Relaxed crystal structures

HfSbTe (Immm), relaxed in r2SCAN+rVV10:
{"group": "Immm", "cell": {"a": 3.886, "b": 5.757, "c": 13.444}, "sites": [["Hf", "4i", 0, 0, 0.3719], ["Sb", "4g", 0, 0.2429, 0], ["Te", "4j", 0.5, 0, 0.2093]]}

NbAsTe (Immm), relaxed in r2SCAN+rVV10:
{"group": "Immm", "cell": {"a": 3.652, "b": 5.337, "c": 12.994}, "sites": [["Nb", "4i", 0, 0, 0.3868], ["As", "4g", 0, 0.2513, 0], ["Te", "4j", 0.5, 0, 0.2101]]}

NbSbTe (C2/m), relaxed in r2SCAN+rVV10:
{"group": "C2/m", "cell": {"a": 14.145, "b": 3.706, "c": 5.895, "beta": 112.11}, "sites": [["Nb", "4i", 0.1212, 0, 0.0833], ["Sb", "4i", 0.4914, 0, 0.7369], ["Te", "4i", 0.2138, 0, 0.722]]}

TiSbTe (Immm), relaxed in r2SCAN+rVV10:
{"group": "Immm", "cell": {"a": 3.748, "b": 5.666, "c": 12.99}, "sites": [["Ti", "4i", 0, 0, 0.3733], ["Sb", "4g", 0, 0.2466, 0], ["Te", "4j", 0.5, 0, 0.2111]]}

HfAsTe (Immm), relaxed in r2SCAN+rVV10:
{"group": "Immm", "cell": {"a": 3.701, "b": 5.39, "c": 13.354}, "sites": [["Hf", "4i", 0, 0, 0.3805], ["As", "4g", 0, 0.2413, 0], ["Te", "4j", 0.5, 0, 0.2093]]}

ZrAsTe (Immm), relaxed in r2SCAN+rVV10:
{"group": "Immm", "cell": {"a": 3.723, "b": 5.416, "c": 13.539}, "sites": [["Zr", "4i", 0, 0, 0.3801], ["As", "4g", 0, 0.2406, 0], ["Te", "4j", 0.5, 0, 0.2094]]}

TaAsTe (Immm), relaxed in r2SCAN+rVV10:
{"group": "Immm", "cell": {"a": 3.631, "b": 5.362, "c": 12.894}, "sites": [["Ta", "4i", 0, 0, 0.3871], ["As", "4g", 0, 0.2494, 0], ["Te", "4j", 0.5, 0, 0.2101]]}
